Relaxed structures: In0.125Al0.875Sb/In0.375Al0.625As on AlAs0.3125Sb0.6875(001)

Each layer is strained to the substrate's lattice, and an alloy is one quasirandom cell.

Bulk In0.125Al0.875Sb, strained in its (001) plane (In0.125Al0.875Sb), relaxed in r2SCAN+rVV10:
{"group": "C2", "cell": {"a": 12.018, "b": 12.018, "c": 12.801, "beta": 90.0}, "sites": [["Al", "4c", 0.1234, 0.3746, 0.8734], ["Al", "4c", 0.1234, 0.3755, 0.3766], ["Al", "4c", 0.1244, 0.6232, 0.6234], ["Al", "4c", 0.1244, 0.1268, 0.1268], ["Al", "4c", 0.1254, 0.1267, 0.6233], ["Al", "4c", 0.1257, 0.6231, 0.1265], ["Al", "4c", 0.1267, 0.8745, 0.3766], ["In", "4c", 0.1267, 0.8757, 0.8735], ["Sb", "2a", 0, 0.25, 0], ["Sb", "2a", 0, 0.7401, 0], ["Sb", "2b", 0, 0.2513, 0.5], ["Sb", "2b", 0, 0.7498, 0.5], ["Sb", "4c", 0.0008, 0.4994, 0.2512], ["Sb", "4c", 0.0047, 0.0049, 0.2562], ["Sb", "4c", 0.2447, 0.2457, 0.2574], ["Sb", "4c", 0.2453, 0.5051, 0.9936], ["Sb", "4c", 0.2493, 0.4995, 0.4988], ["Sb", "4c", 0.2499, 0.2498, 0.7501]]}

Bulk In0.375Al0.625As, strained in its (001) plane (In0.375Al0.625As), relaxed in r2SCAN+rVV10:
{"group": "Pm", "cell": {"a": 8.498, "b": 8.498, "c": 11.224, "beta": 90.0}, "sites": [["Al", "1a", 0.5039, 0, 0.057], ["Al", "1b", 0.5036, 0.5, 0.5673], ["Al", "1b", 0.5039, 0.5, 0.0578], ["Al", "1b", 0.9962, 0.5, 0.0588], ["Al", "2c", 0.2539, 0.2536, 0.8177], ["Al", "2c", 0.746, 0.2537, 0.3075], ["Al", "2c", 0.7468, 0.2537, 0.8166], ["As", "1a", 0.2496, 0, 0.4374], ["As", "1a", 0.2627, 0, 0.9322], ["As", "1a", 0.7372, 0, 0.9272], ["As", "1a", 0.7496, 0, 0.4218], ["As", "1b", 0.2501, 0.5, 0.9419], ["As", "1b", 0.2621, 0.5, 0.4477], ["As", "1b", 0.7363, 0.5, 0.432], ["As", "1b", 0.7502, 0.5, 0.9371], ["As", "2c", 0.5015, 0.2627, 0.6958], ["As", "2c", 0.512, 0.2501, 0.175], ["As", "2c", 0.9884, 0.2629, 0.1852], ["As", "2c", 0.9992, 0.2499, 0.7058], ["In", "1a", 0.5046, 0, 0.5671], ["In", "1a", 0.9947, 0, 0.5672], ["In", "1a", 0.9964, 0, 0.058], ["In", "1b", 0.9948, 0.5, 0.5675], ["In", "2c", 0.2542, 0.2543, 0.3074]]}

A superlattice of the two layers (35 Al, 24 As, 13 In and 24 Sb atoms), relaxed in r2SCAN:
96
Lattice="8.498 0 0 0 8.498 0 0 0 36.0462" pbc="T T T"
Al 0.023 4.307 0.769
Al 4.229 4.299 0.828
In 0.024 8.433 0.797
Al 4.224 8.44 0.785
Sb 6.391 4.363 2.329
Sb 2.11 4.277 2.417
Sb 6.283 8.39 2.403
Sb 2.215 8.479 2.493
Al 2.132 2.148 4.004
In 6.369 2.148 3.989
Al 2.132 6.357 4.049
Al 6.366 6.354 4.045
Sb 4.251 6.363 5.628
Sb 8.496 6.375 5.616
Sb 0.081 2.126 5.662
Sb 4.171 2.134 5.672
Al 0.01 4.261 7.214
Al 4.241 4.259 7.213
Al 0.009 8.489 7.213
Al 4.24 8.488 7.211
Sb 6.374 0.001 8.787
Sb 2.135 4.26 8.789
Sb 6.365 4.251 8.776
Sb 2.125 8.49 8.799
Al 2.14 2.133 10.356
Al 6.359 2.132 10.36
Al 2.139 6.368 10.365
Al 6.358 6.368 10.368
Sb 0.003 2.205 11.897
Sb 0.01 6.296 11.9
Sb 4.246 2.114 11.962
Sb 4.237 6.386 11.964
Al 4.232 4.249 13.522
In 0.023 0.003 13.572
Al 4.227 0.001 13.562
Al 0.023 4.25 13.556
Sb 6.36 4.309 15.069
Sb 2.146 4.228 15.153
Sb 6.285 8.436 15.186
Sb 2.214 0.026 15.27
Al 2.159 6.343 16.747
Al 6.337 6.336 16.746
Al 2.165 2.161 16.83
In 6.338 2.16 16.828
Sb 8.496 6.284 18.248
Sb 0.085 2.211 18.443
Sb 4.248 6.356 18.359
Sb 4.166 2.131 18.553
Al 0.012 4.322 20.005
Al 4.237 4.314 20.025
In 0.011 8.426 20.012
Al 4.237 8.424 20.017
As 6.376 4.368 21.324
As 2.122 4.385 21.352
As 6.263 8.383 21.432
As 2.235 8.37 21.46
In 2.161 2.158 22.801
In 6.337 2.157 22.798
Al 6.342 6.342 22.829
Al 2.155 6.343 22.859
As 8.491 6.37 24.117
As 4.255 6.254 24.231
As 8.497 2.12 24.262
As 4.25 2.228 24.379
Al 4.251 4.273 25.736
In 8.496 4.281 25.733
In 4.251 8.459 25.735
In 8.495 8.458 25.732
As 2.234 4.259 27.175
As 6.264 4.258 27.177
As 2.122 8.493 27.285
As 6.376 8.494 27.287
Al 2.156 2.157 28.541
Al 6.343 2.157 28.54
Al 2.155 6.347 28.528
Al 6.343 6.347 28.527
As 8.496 2.237 29.82
As 8.497 6.258 29.768
As 4.251 2.119 29.929
As 4.25 6.381 29.879
Al 4.252 4.278 31.213
Al 8.495 4.277 31.23
In 8.494 8.471 31.218
Al 4.252 8.468 31.253
As 2.141 4.34 32.529
As 6.356 4.345 32.547
As 2.218 8.41 32.65
As 6.278 8.405 32.666
In 2.16 2.163 34.037
In 6.336 2.162 34.05
Al 2.154 6.337 33.994
Al 6.34 6.337 34.026
As 0.017 6.274 35.293
As 4.226 6.346 35.417
As 0.004 2.218 35.518
As 4.243 2.136 35.641
